Relaxed structures: Fm-3m LiBr(100) on I41/a SrMoO4(001)

2 cells of LiBr(100) on 1 of SrMoO4(001), with [010] along [100]; the film is strained by −0.9% and −0.9% in the plane and +0.8% along its normal. The learned potential PET-MAD placed the film on the substrate, for up to three pairs of terminations. DFT then relaxed up to 6 Å on each side of the interface, with the rest of the substrate held and the rest of the film rigid, and the same atoms of each slab alone.

The interface (14 Br, 14 Li, 7 Mo, 28 O and 7 Sr atoms), relaxed in r2SCAN+rVV10:
70
Lattice="5.3917 0 0 0 5.3917 0 0 0 51.2" pbc="T T F"
O 4.553 1.185 6.559
O 0.833 4.214 6.556
Mo 5.388 0.002 7.546
Sr 2.691 2.696 7.526
O 1.288 0.849 8.467
O 4.1 4.542 8.466
O 4.12 1.903 9.485
O 1.27 3.488 9.486
Mo 5.391 2.695 10.444
Sr 2.694 0 10.452
O 0.76 1.437 11.432
O 4.63 3.954 11.431
O 3.457 1.424 12.453
O 1.934 3.968 12.453
Sr 0 0 13.433
Mo 2.696 2.696 13.433
O 1.424 1.934 14.413
O 3.968 3.457 14.413
O 3.968 0.761 15.426
O 1.424 4.63 15.426
Mo 2.696 0 16.406
Sr 0 2.696 16.406
O 1.934 1.272 17.386
O 3.457 4.12 17.386
O 4.63 1.272 18.399
O 0.761 4.12 18.399
Mo 0 0 19.379
Sr 2.696 2.696 19.379
O 1.272 0.761 20.36
O 4.12 4.63 20.36
O 4.141 1.934 21.381
O 1.251 3.456 21.382
Sr 2.696 5.39 22.34
Mo 0.001 2.695 22.379
O 0.801 1.422 23.334
O 4.594 3.968 23.334
O 3.568 1.451 24.283
O 1.829 3.938 24.288
Mo 2.699 2.693 25.223
Sr 0.002 5.39 25.321
O 1.548 1.792 26.21
O 3.853 3.59 26.21
Br 4.116 1.192 28.208
Li 1.434 1.521 28.19
Li 3.971 3.857 28.19
Br 1.288 4.186 28.208
Li 4.074 1.293 30.945
Br 1.371 1.375 30.943
Br 4.034 4 30.943
Li 1.331 4.083 30.944
Li 1.355 1.34 33.676
Br 4.051 1.34 33.676
Br 1.355 4.036 33.676
Li 4.051 4.036 33.676
Br 1.355 1.34 36.419
Li 4.051 1.34 36.419
Li 1.355 4.036 36.419
Br 4.051 4.036 36.419
Li 1.355 1.34 39.163
Br 4.051 1.34 39.163
Br 1.355 4.036 39.163
Li 4.051 4.036 39.163
Br 1.359 1.338 41.861
Li 4.064 1.346 41.946
Li 1.368 4.042 41.946
Br 4.055 4.034 41.861
Li 1.354 1.343 44.43
Li 4.05 4.039 44.43
Br 4.05 1.339 44.671
Br 1.354 4.035 44.671

The strained slab of Fm-3m LiBr(100) alone (14 Br and 14 Li atoms), relaxed in r2SCAN+rVV10:
28
Lattice="5.3917 0 0 0 5.3917 0 0 0 30.24" pbc="T T F"
Br 4.056 1.341 6.866
Br 1.352 4.035 6.868
Li 1.356 1.346 7.116
Li 4.061 4.043 7.115
Li 4.056 1.335 9.57
Li 1.345 4.037 9.578
Br 1.361 1.336 9.679
Br 4.057 4.03 9.682
Li 1.356 1.338 12.378
Br 4.052 1.338 12.378
Br 1.356 4.034 12.378
Li 4.052 4.034 12.378
Br 1.356 1.338 15.122
Li 4.052 1.338 15.122
Li 1.356 4.034 15.122
Br 4.052 4.034 15.122
Li 1.356 1.338 17.865
Br 4.052 1.338 17.865
Br 1.356 4.034 17.865
Li 4.052 4.034 17.865
Br 1.36 1.336 20.564
Li 4.065 1.344 20.648
Li 1.369 4.04 20.648
Br 4.056 4.032 20.564
Li 1.355 1.34 23.133
Li 4.051 4.036 23.133
Br 4.051 1.337 23.374
Br 1.355 4.032 23.374
